Relaxed structures from a DFT study of Fe on Al's site at the antiphase boundary on (110) in NiAl (Pm-3m)

They can include metastable forms and reference structures, such as a clean host or a free molecule. Learned potentials proposed many of the starting structures, and made any amorphous part.

A guest at one site (Al71FeNi72, net moment 3.9 μB), relaxed in r2SCAN:
144
Lattice="0 8.1003 0 -8.5917 0 0 -1.4319 -2.842 24.3886" pbc="T T T"
Al -7.165 0.426 0.963
Al -4.3 0.416 0.954
Al -1.438 0.417 0.954
Ni -8.594 2.442 0.963
Ni -5.737 2.441 0.963
Ni -2.869 2.442 0.961
Al -7.165 4.458 0.963
Al -4.301 4.467 0.954
Al -1.438 4.467 0.954
Ni -8.594 6.492 0.956
Ni -5.735 6.492 0.956
Ni -2.869 6.492 0.957
Ni -8.594 0.42 2.98
Ni -5.734 0.419 2.981
Ni -2.869 0.413 2.98
Fe -7.165 2.441 2.98
Al -4.31 2.441 2.979
Al -1.428 2.442 2.978
Ni -8.595 4.46 2.98
Ni -5.736 4.459 2.981
Ni -2.87 4.467 2.98
Al -7.165 6.492 2.979
Al -4.305 6.491 2.979
Al -1.433 6.492 2.978
Al -7.165 0.433 4.998
Al -4.3 0.423 5.008
Al -1.438 0.423 5.008
Ni -8.595 2.449 4.993
Ni -5.734 2.448 4.993
Ni -2.869 2.448 4.995
Al -7.165 4.465 4.999
Al -4.3 4.473 5.008
Al -1.438 4.474 5.007
Ni -8.595 6.499 4.999
Ni -5.735 6.498 5
Ni -2.869 6.498 4.998
Ni -8.596 0.434 7.038
Ni -5.734 0.434 7.038
Ni -2.869 0.434 7.039
Al -7.165 2.453 7.023
Al -4.303 2.453 7.019
Al -1.435 2.453 7.019
Ni -8.597 4.485 7.038
Ni -5.734 4.485 7.039
Ni -2.869 4.484 7.04
Al -7.165 6.503 7.022
Al -4.301 6.503 7.024
Al -1.437 6.503 7.024
Ni -8.598 2.431 9.048
Ni -5.731 2.431 9.048
Ni -2.869 2.431 9.046
Al -7.165 0.405 9.064
Al -4.302 0.406 9.064
Al -1.436 0.406 9.064
Al -7.165 4.457 9.064
Al -4.301 4.457 9.064
Al -1.437 4.456 9.064
Ni -8.597 6.481 9.051
Ni -5.733 6.481 9.051
Ni -2.869 6.481 9.051
Al -7.165 2.429 11.035
Al -4.301 2.429 11.036
Al -1.437 2.43 11.036
Al -7.165 6.479 11.037
Al -4.301 6.48 11.037
Al -1.437 6.48 11.037
Ni -8.596 0.398 11.071
Ni -5.734 0.398 11.071
Ni -2.868 0.399 11.07
Ni -8.597 4.448 11.07
Ni -5.732 4.448 11.071
Ni -2.869 4.449 11.071
Ni -7.164 -0.377 13.197
Ni -4.3 -0.377 13.197
Ni -1.437 -0.377 13.198
Al -8.596 1.642 13.232
Al -5.732 1.642 13.232
Al -2.868 1.642 13.232
Ni -7.165 3.674 13.196
Ni -4.3 3.673 13.197
Ni -1.437 3.674 13.196
Al -8.596 5.692 13.232
Al -5.731 5.692 13.232
Al -2.869 5.692 13.233
Al -8.596 -0.385 15.206
Al -5.732 -0.385 15.206
Al -2.868 -0.385 15.206
Ni -7.164 1.64 15.219
Ni -4.3 1.64 15.219
Ni -1.436 1.64 15.219
Al -8.596 3.665 15.204
Al -5.732 3.665 15.204
Al -2.868 3.665 15.205
Ni -7.164 5.69 15.219
Ni -4.3 5.69 15.22
Ni -1.436 5.69 15.219
Ni -7.165 -0.414 17.233
Ni -4.3 -0.414 17.233
Ni -1.436 -0.414 17.234
Al -8.596 1.618 17.246
Al -5.733 1.617 17.246
Al -2.868 1.617 17.247
Ni -7.163 3.636 17.23
Ni -4.3 3.636 17.233
Ni -1.436 3.636 17.23
Al -8.596 5.667 17.246
Al -5.733 5.668 17.247
Al -2.868 5.668 17.247
Al -8.596 -0.403 19.264
Al -5.732 -0.403 19.264
Al -2.869 -0.403 19.264
Ni -7.164 1.622 19.273
Ni -4.301 1.622 19.274
Ni -1.437 1.622 19.273
Al -8.596 3.647 19.262
Al -5.733 3.647 19.263
Al -2.868 3.647 19.263
Ni -7.165 5.672 19.274
Ni -4.3 5.672 19.274
Ni -1.437 5.672 19.273
Al -8.597 -2.423 21.294
Al -5.733 -2.423 21.294
Al -2.868 -2.423 21.294
Ni -7.164 -0.396 21.293
Ni -4.301 -0.396 21.296
Ni -1.438 -0.396 21.293
Al -8.597 1.628 21.294
Al -5.733 1.627 21.294
Al -2.868 1.627 21.294
Ni -7.165 3.655 21.29
Ni -4.301 3.654 21.29
Ni -1.437 3.654 21.29
Ni -7.165 -2.425 23.316
Ni -4.301 -2.424 23.314
Ni -1.436 -2.425 23.316
Al -8.597 -0.399 23.319
Al -5.735 -0.399 23.323
Al -2.867 -0.399 23.323
Ni -7.166 1.626 23.316
Ni -4.301 1.626 23.314
Ni -1.436 1.626 23.316
Al -8.597 3.651 23.32
Al -5.734 3.651 23.318
Al -2.868 3.651 23.318

A guest at one site (Al71FeNi72, net moment 3.8 μB), relaxed in r2SCAN:
144
Lattice="0 8.1003 0 -8.5917 0 0 -1.4319 -2.842 24.3886" pbc="T T T"
Al -7.164 0.416 0.954
Al -4.301 0.417 0.954
Al -1.437 0.417 0.954
Ni -8.596 2.442 0.956
Ni -5.733 2.441 0.956
Ni -2.869 2.442 0.957
Al -7.165 4.467 0.954
Al -4.301 4.466 0.954
Al -1.437 4.467 0.954
Ni -8.597 6.492 0.955
Ni -5.733 6.491 0.955
Ni -2.869 6.492 0.957
Ni -8.598 0.413 2.979
Ni -5.732 0.413 2.98
Ni -2.869 0.412 2.981
Al -7.165 2.44 2.98
Al -4.3 2.439 2.98
Al -1.438 2.439 2.98
Ni -8.597 4.463 2.982
Ni -5.732 4.463 2.982
Ni -2.869 4.462 2.982
Al -7.165 6.489 2.979
Al -4.301 6.489 2.98
Al -1.436 6.489 2.98
Al -7.165 0.417 5.006
Al -4.301 0.419 5.01
Al -1.438 0.419 5.01
Ni -8.598 2.443 5
Ni -5.732 2.443 4.999
Ni -2.869 2.444 5.005
Al -7.165 4.47 5.009
Al -4.302 4.468 5.012
Al -1.437 4.468 5.012
Ni -8.599 6.494 5.001
Ni -5.731 6.494 5.002
Ni -2.869 6.493 5
Ni -8.593 0.423 7.039
Ni -5.738 0.424 7.04
Ni -2.87 0.429 7.041
Al -7.165 2.445 7.017
Al -4.305 2.445 7.031
Al -1.434 2.445 7.031
Ni -8.594 4.475 7.046
Ni -5.739 4.476 7.045
Ni -2.87 4.474 7.045
Al -7.165 6.495 7.028
Al -4.301 6.494 7.026
Al -1.438 6.495 7.026
Ni -8.575 2.425 9.043
Ni -5.758 2.425 9.044
Ni -8.595 6.474 9.045
Ni -5.736 6.473 9.045
Al -7.165 0.408 9.086
Al -4.302 0.4 9.064
Al -1.438 0.4 9.064
Ni -2.87 2.426 9.056
Al -7.166 4.439 9.085
Al -4.307 4.446 9.07
Al -1.433 4.447 9.07
Ni -2.87 6.469 9.05
Al -4.318 2.423 11.031
Al -1.422 2.424 11.03
Al -7.166 6.473 11.036
Al -4.306 6.469 11.035
Al -1.433 6.469 11.035
Ni -8.612 0.389 11.072
Ni -5.717 0.387 11.075
Ni -2.869 0.392 11.07
Fe -7.164 2.39 11.104
Ni -8.579 4.423 11.089
Ni -5.752 4.423 11.089
Ni -2.87 4.444 11.071
Ni -7.165 -0.367 13.189
Ni -4.298 -0.373 13.197
Ni -1.437 -0.372 13.197
Al -2.868 1.649 13.222
Al -8.582 1.659 13.212
Al -5.745 1.657 13.213
Ni -7.164 3.704 13.214
Ni -4.303 3.678 13.191
Ni -1.435 3.678 13.191
Al -8.598 5.705 13.236
Al -5.73 5.706 13.236
Al -2.868 5.696 13.231
Al -8.596 -0.375 15.201
Al -5.732 -0.375 15.2
Al -2.868 -0.374 15.202
Ni -7.164 1.646 15.223
Ni -4.308 1.65 15.204
Ni -1.427 1.649 15.204
Al -8.598 3.675 15.207
Al -5.73 3.675 15.207
Al -2.868 3.671 15.199
Ni -7.164 5.703 15.22
Ni -4.297 5.7 15.219
Ni -1.439 5.699 15.219
Ni -7.164 -0.409 17.229
Ni -4.299 -0.405 17.229
Ni -1.437 -0.406 17.229
Al -8.598 1.624 17.242
Al -5.73 1.624 17.243
Al -2.868 1.626 17.235
Ni -7.164 3.641 17.234
Ni -4.299 3.643 17.229
Ni -1.436 3.643 17.229
Al -8.597 5.675 17.245
Al -5.731 5.674 17.245
Al -2.868 5.674 17.245
Al -8.596 -0.398 19.26
Al -5.732 -0.398 19.26
Al -2.868 -0.398 19.26
Ni -7.164 1.627 19.267
Ni -4.299 1.627 19.268
Ni -1.438 1.628 19.268
Al -8.597 3.652 19.261
Al -5.731 3.652 19.261
Al -2.868 3.652 19.26
Ni -7.164 5.678 19.271
Ni -4.3 5.678 19.271
Ni -1.437 5.678 19.271
Al -8.596 -2.419 21.292
Al -5.733 -2.419 21.291
Al -2.869 -2.419 21.292
Ni -7.164 -0.392 21.289
Ni -4.3 -0.393 21.289
Ni -1.437 -0.392 21.29
Al -8.596 1.631 21.29
Al -5.733 1.631 21.29
Al -2.869 1.631 21.29
Ni -7.164 3.658 21.289
Ni -4.3 3.657 21.29
Ni -1.437 3.658 21.289
Ni -7.164 -2.423 23.315
Ni -4.301 -2.423 23.315
Ni -1.436 -2.424 23.315
Al -8.596 -0.398 23.317
Al -5.733 -0.397 23.317
Al -2.869 -0.397 23.317
Ni -7.164 1.627 23.314
Ni -4.3 1.627 23.314
Ni -1.436 1.627 23.314
Al -8.596 3.652 23.316
Al -5.733 3.652 23.316
Al -2.869 3.652 23.317

A guest at one site (Al71FeNi72, net moment 3.9 μB), relaxed in r2SCAN:
144
Lattice="0 8.1003 0 -8.5917 0 0 -1.4319 -2.842 24.3886" pbc="T T T"
Al -7.164 0.418 0.956
Al -4.3 0.418 0.956
Al -1.437 0.418 0.956
Ni -8.597 2.443 0.958
Ni -5.732 2.443 0.959
Ni -2.869 2.444 0.959
Al -7.164 4.468 0.952
Al -4.301 4.469 0.954
Al -1.436 4.468 0.953
Ni -8.597 6.493 0.959
Ni -5.733 6.493 0.96
Ni -2.868 6.494 0.959
Ni -8.597 0.416 2.983
Ni -5.732 0.416 2.983
Ni -2.869 0.416 2.987
Al -7.165 2.443 2.981
Al -4.301 2.443 2.981
Al -1.436 2.443 2.98
Ni -8.596 4.466 2.978
Ni -5.733 4.466 2.978
Ni -2.869 4.467 2.978
Al -7.165 6.492 2.982
Al -4.301 6.494 2.981
Al -1.436 6.493 2.981
Al -7.165 0.425 5.012
Al -4.304 0.425 5.016
Al -1.434 0.425 5.017
Ni -2.869 2.449 4.997
Ni -8.596 2.451 4.999
Ni -5.734 2.451 4.999
Al -7.165 4.475 5.01
Al -4.301 4.474 5.008
Al -1.437 4.475 5.008
Ni -8.595 6.5 5.001
Ni -5.734 6.5 5.001
Ni -2.869 6.5 4.998
Ni -2.87 0.434 7.045
Al -7.165 2.446 7.031
Al -4.3 2.453 7.024
Al -1.438 2.453 7.024
Ni -8.596 4.485 7.038
Ni -5.735 4.485 7.038
Ni -2.869 4.484 7.039
Al -7.165 6.512 7.034
Al -4.3 6.503 7.024
Al -1.438 6.503 7.024
Ni -8.592 0.434 7.057
Ni -5.738 0.434 7.056
Ni -8.593 2.427 9.049
Ni -5.739 2.426 9.05
Ni -2.87 2.431 9.05
Ni -8.594 6.482 9.049
Fe -7.165 0.405 9.075
Al -4.309 0.404 9.068
Al -1.429 0.405 9.068
Al -7.165 4.455 9.063
Al -4.305 4.454 9.064
Al -1.434 4.455 9.064
Ni -5.736 6.481 9.05
Ni -2.869 6.478 9.05
Al -7.166 2.419 11.028
Al -4.299 2.428 11.036
Al -1.44 2.428 11.036
Al -7.165 6.486 11.028
Al -4.301 6.477 11.036
Al -1.438 6.478 11.036
Ni -8.594 0.395 11.068
Ni -5.736 0.395 11.068
Ni -2.869 0.397 11.071
Ni -8.594 4.445 11.071
Ni -5.737 4.445 11.07
Ni -2.87 4.448 11.07
Ni -7.164 -0.376 13.193
Ni -4.307 -0.378 13.193
Ni -1.432 -0.378 13.193
Al -8.597 1.642 13.232
Al -5.731 1.642 13.232
Al -2.868 1.639 13.233
Ni -7.165 3.671 13.193
Ni -4.299 3.672 13.194
Ni -1.439 3.672 13.194
Al -8.595 5.69 13.229
Al -5.734 5.69 13.229
Al -2.868 5.693 13.233
Al -8.596 -0.387 15.203
Al -5.733 -0.387 15.204
Al -2.868 -0.387 15.201
Ni -7.164 1.638 15.219
Ni -4.301 1.638 15.218
Ni -1.436 1.638 15.219
Al -8.596 3.663 15.203
Al -5.733 3.663 15.203
Al -2.869 3.663 15.204
Ni -7.164 5.687 15.217
Ni -4.302 5.689 15.217
Ni -1.435 5.689 15.217
Ni -7.164 -0.415 17.23
Ni -4.299 -0.415 17.231
Ni -1.437 -0.414 17.232
Al -8.597 1.616 17.244
Al -5.732 1.616 17.244
Al -2.869 1.617 17.244
Ni -7.164 3.635 17.232
Ni -4.301 3.636 17.231
Ni -1.435 3.636 17.231
Al -8.596 5.667 17.244
Al -5.733 5.667 17.244
Al -2.868 5.667 17.243
Al -8.596 -0.403 19.261
Al -5.732 -0.403 19.261
Al -2.869 -0.403 19.262
Ni -7.165 1.623 19.27
Ni -4.3 1.623 19.272
Ni -1.436 1.622 19.27
Al -8.596 3.648 19.262
Al -5.732 3.647 19.262
Al -2.869 3.647 19.261
Ni -7.164 5.673 19.271
Ni -4.3 5.673 19.271
Ni -1.437 5.673 19.272
Al -8.596 -2.422 21.293
Al -5.733 -2.422 21.293
Al -2.868 -2.422 21.293
Ni -7.165 -0.394 21.289
Ni -4.3 -0.395 21.29
Ni -1.437 -0.395 21.289
Al -8.597 1.628 21.292
Al -5.733 1.628 21.292
Al -2.869 1.628 21.292
Ni -7.164 3.655 21.289
Ni -4.3 3.655 21.291
Ni -1.437 3.654 21.29
Ni -7.165 -2.423 23.317
Ni -4.3 -2.423 23.316
Ni -1.436 -2.423 23.317
Al -8.596 -0.398 23.317
Al -5.733 -0.399 23.318
Al -2.868 -0.398 23.318
Ni -7.163 1.627 23.313
Ni -4.3 1.627 23.315
Ni -1.437 1.627 23.313
Al -8.596 3.652 23.318
Al -5.733 3.653 23.318
Al -2.868 3.653 23.318

A guest at one site (Al71FeNi72, net moment 3.9 μB), relaxed in r2SCAN:
144
Lattice="0 8.1003 0 -8.5917 0 0 -1.4319 -2.842 24.3886" pbc="T T T"
Al -7.165 0.417 0.956
Al -4.301 0.418 0.955
Al -1.437 0.418 0.955
Ni -8.598 2.443 0.959
Ni -5.732 2.443 0.96
Ni -2.869 2.443 0.963
Al -7.165 4.469 0.955
Al -4.301 4.468 0.955
Al -1.436 4.468 0.955
Ni -8.597 6.493 0.955
Ni -5.733 6.493 0.955
Ni -2.869 6.493 0.956
Ni -8.596 0.416 2.979
Ni -5.733 0.416 2.98
Ni -2.869 0.416 2.979
Al -7.165 2.443 2.982
Al -4.303 2.443 2.985
Al -1.435 2.443 2.985
Ni -8.596 4.467 2.979
Ni -5.734 4.467 2.979
Ni -2.869 4.467 2.978
Al -7.165 6.493 2.981
Al -4.302 6.493 2.98
Al -1.436 6.493 2.98
Al -7.165 0.435 5.016
Al -4.301 0.425 5.009
Al -1.438 0.425 5.009
Ni -8.597 2.452 5.006
Ni -5.734 2.451 5.006
Ni -2.87 2.45 5.003
Al -7.165 4.465 5.017
Al -4.301 4.476 5.008
Al -1.438 4.476 5.008
Ni -8.594 6.501 4.999
Ni -5.736 6.501 4.999
Ni -2.869 6.501 4.999
Ni -8.592 0.442 7.039
Ni -5.738 0.441 7.04
Ni -2.869 0.435 7.04
Fe -7.166 2.455 7.021
Al -4.311 2.454 7.026
Al -1.427 2.455 7.025
Ni -8.595 4.482 7.038
Ni -5.737 4.481 7.039
Ni -2.87 4.487 7.039
Al -7.165 6.504 7.024
Al -4.305 6.504 7.024
Al -1.434 6.505 7.024
Ni -8.589 2.43 9.044
Ni -5.742 2.43 9.043
Ni -2.869 2.429 9.047
Ni -8.597 6.479 9.049
Ni -5.735 6.478 9.049
Ni -2.87 6.48 9.049
Al -7.165 0.412 9.058
Al -4.301 0.405 9.066
Al -1.437 0.405 9.066
Al -7.165 4.447 9.055
Al -4.3 4.455 9.066
Al -1.438 4.455 9.065
Al -7.165 2.426 11.038
Al -4.304 2.427 11.031
Al -1.434 2.426 11.032
Al -7.165 6.477 11.032
Al -4.301 6.477 11.035
Al -1.437 6.477 11.035
Ni -8.595 0.394 11.074
Ni -5.734 0.394 11.073
Ni -2.869 0.396 11.073
Ni -8.596 4.446 11.071
Ni -5.734 4.446 11.071
Ni -2.868 4.444 11.074
Ni -7.165 -0.379 13.197
Ni -4.301 -0.379 13.197
Ni -1.437 -0.379 13.197
Al -8.597 1.64 13.232
Al -5.731 1.64 13.232
Al -2.868 1.642 13.23
Ni -7.164 3.67 13.197
Ni -4.302 3.671 13.196
Ni -1.434 3.671 13.197
Al -8.595 5.691 13.23
Al -5.733 5.691 13.231
Al -2.868 5.689 13.232
Al -8.596 -0.386 15.204
Al -5.733 -0.386 15.204
Al -2.868 -0.387 15.204
Ni -7.164 1.639 15.218
Ni -4.299 1.638 15.219
Ni -1.437 1.639 15.22
Al -8.596 3.663 15.203
Al -5.732 3.663 15.204
Al -2.869 3.664 15.203
Ni -7.164 5.689 15.219
Ni -4.301 5.689 15.218
Ni -1.435 5.689 15.219
Ni -7.163 -0.414 17.233
Ni -4.3 -0.415 17.231
Ni -1.436 -0.414 17.233
Al -8.596 1.617 17.245
Al -5.732 1.617 17.245
Al -2.869 1.617 17.245
Ni -7.164 3.636 17.231
Ni -4.299 3.636 17.232
Ni -1.436 3.636 17.231
Al -8.596 5.668 17.245
Al -5.732 5.667 17.245
Al -2.869 5.667 17.244
Al -8.596 -0.403 19.264
Al -5.732 -0.403 19.264
Al -2.868 -0.403 19.264
Ni -7.165 1.622 19.271
Ni -4.3 1.622 19.272
Ni -1.436 1.622 19.271
Al -8.596 3.647 19.262
Al -5.732 3.647 19.262
Al -2.869 3.647 19.262
Ni -7.164 5.672 19.271
Ni -4.301 5.672 19.272
Ni -1.437 5.672 19.271
Al -8.596 -2.422 21.293
Al -5.733 -2.421 21.294
Al -2.868 -2.422 21.293
Ni -7.165 -0.395 21.292
Ni -4.3 -0.395 21.291
Ni -1.436 -0.395 21.292
Al -8.596 1.628 21.293
Al -5.733 1.627 21.293
Al -2.868 1.628 21.293
Ni -7.164 3.655 21.288
Ni -4.301 3.655 21.291
Ni -1.437 3.655 21.288
Ni -7.164 -2.423 23.318
Ni -4.3 -2.423 23.317
Ni -1.437 -2.423 23.317
Al -8.596 -0.398 23.319
Al -5.732 -0.398 23.319
Al -2.869 -0.398 23.319
Ni -7.164 1.627 23.318
Ni -4.301 1.627 23.317
Ni -1.437 1.627 23.317
Al -8.597 3.652 23.316
Al -5.733 3.652 23.317
Al -2.868 3.652 23.317

A guest at one site (Al71FeNi72, net moment 3.9 μB), relaxed in r2SCAN:
144
Lattice="0 8.1003 0 -8.5917 0 0 -1.4319 -2.842 24.3886" pbc="T T T"
Fe -7.164 0.418 0.954
Al -4.31 0.418 0.954
Al -1.427 0.418 0.954
Ni -8.595 2.439 0.955
Ni -5.736 2.438 0.956
Ni -2.869 2.445 0.956
Al -7.165 4.468 0.954
Al -4.305 4.468 0.954
Al -1.433 4.468 0.954
Ni -8.594 6.499 0.955
Ni -5.734 6.498 0.956
Ni -2.869 6.492 0.956
Ni -8.594 0.416 2.974
Ni -5.734 0.415 2.974
Ni -2.869 0.415 2.976
Al -7.164 2.432 2.969
Al -4.3 2.442 2.978
Al -1.437 2.442 2.978
Ni -8.595 4.465 2.98
Ni -5.735 4.465 2.98
Ni -2.869 4.465 2.979
Al -7.164 6.502 2.969
Al -4.3 6.492 2.978
Al -1.437 6.492 2.978
Al -7.165 0.423 5.006
Al -4.303 0.423 5.002
Al -1.435 0.423 5.002
Ni -8.596 2.449 4.998
Ni -5.734 2.449 4.999
Ni -2.869 2.448 4.999
Al -7.165 4.473 5.004
Al -4.302 4.473 5.007
Al -1.436 4.473 5.007
Ni -8.595 6.498 4.999
Ni -5.734 6.498 4.999
Ni -2.869 6.498 5
Ni -8.598 0.434 7.036
Ni -5.732 0.434 7.036
Ni -2.869 0.434 7.033
Al -7.165 2.453 7.023
Al -4.301 2.452 7.023
Al -1.437 2.452 7.023
Ni -8.597 4.484 7.039
Ni -5.733 4.484 7.039
Ni -2.87 4.484 7.039
Al -7.165 6.502 7.023
Al -4.301 6.503 7.023
Al -1.437 6.503 7.023
Ni -8.598 2.429 9.048
Ni -5.733 2.43 9.049
Ni -2.87 2.43 9.049
Ni -8.597 6.48 9.049
Ni -5.733 6.48 9.049
Ni -2.869 6.48 9.049
Al -7.165 0.405 9.063
Al -4.301 0.405 9.063
Al -1.438 0.405 9.064
Al -7.165 4.455 9.066
Al -4.302 4.455 9.065
Al -1.436 4.455 9.065
Al -7.165 2.428 11.036
Al -4.301 2.428 11.037
Al -1.438 2.427 11.036
Al -7.165 6.478 11.037
Al -4.301 6.479 11.037
Al -1.437 6.479 11.037
Ni -8.595 0.397 11.071
Ni -5.733 0.397 11.071
Ni -2.87 0.397 11.071
Ni -8.598 4.446 11.074
Ni -5.732 4.447 11.074
Ni -2.869 4.447 11.072
Ni -7.165 -0.377 13.197
Ni -4.3 -0.378 13.198
Ni -1.437 -0.378 13.197
Al -8.596 1.641 13.233
Al -5.732 1.641 13.232
Al -2.868 1.641 13.232
Ni -7.165 3.672 13.196
Ni -4.301 3.672 13.199
Ni -1.437 3.671 13.198
Al -8.597 5.691 13.234
Al -5.732 5.692 13.234
Al -2.868 5.691 13.233
Al -8.597 -0.385 15.205
Al -5.733 -0.386 15.206
Al -2.868 -0.386 15.206
Ni -7.164 1.64 15.218
Ni -4.3 1.64 15.22
Ni -1.437 1.64 15.218
Al -8.596 3.664 15.206
Al -5.733 3.665 15.206
Al -2.868 3.665 15.206
Ni -7.165 5.69 15.221
Ni -4.3 5.69 15.221
Ni -1.436 5.69 15.221
Ni -7.164 -0.414 17.235
Ni -4.3 -0.414 17.234
Ni -1.436 -0.414 17.234
Al -8.597 1.617 17.245
Al -5.733 1.618 17.246
Al -2.868 1.618 17.246
Ni -7.164 3.636 17.235
Ni -4.3 3.636 17.234
Ni -1.437 3.636 17.234
Al -8.596 5.668 17.247
Al -5.732 5.668 17.247
Al -2.869 5.668 17.247
Al -8.597 -0.402 19.264
Al -5.733 -0.403 19.264
Al -2.868 -0.403 19.264
Ni -7.165 1.622 19.271
Ni -4.3 1.623 19.271
Ni -1.437 1.622 19.271
Al -8.597 3.646 19.265
Al -5.733 3.647 19.264
Al -2.868 3.647 19.264
Ni -7.164 5.672 19.274
Ni -4.301 5.673 19.277
Ni -1.438 5.672 19.274
Al -8.597 -2.422 21.294
Al -5.735 -2.421 21.299
Al -2.867 -2.422 21.299
Ni -7.166 -0.394 21.29
Ni -4.301 -0.395 21.29
Ni -1.436 -0.394 21.291
Al -8.597 1.629 21.295
Al -5.734 1.628 21.293
Al -2.868 1.629 21.293
Ni -7.165 3.655 21.291
Ni -4.301 3.655 21.29
Ni -1.436 3.655 21.291
Ni -7.168 -2.424 23.322
Ni -4.301 -2.423 23.319
Ni -1.433 -2.423 23.323
Al -8.597 -0.407 23.326
Al -5.732 -0.398 23.317
Al -2.869 -0.397 23.317
Ni -7.166 1.627 23.315
Ni -4.3 1.627 23.315
Ni -1.434 1.628 23.315
Al -8.597 3.662 23.326
Al -5.732 3.652 23.317
Al -2.869 3.652 23.317
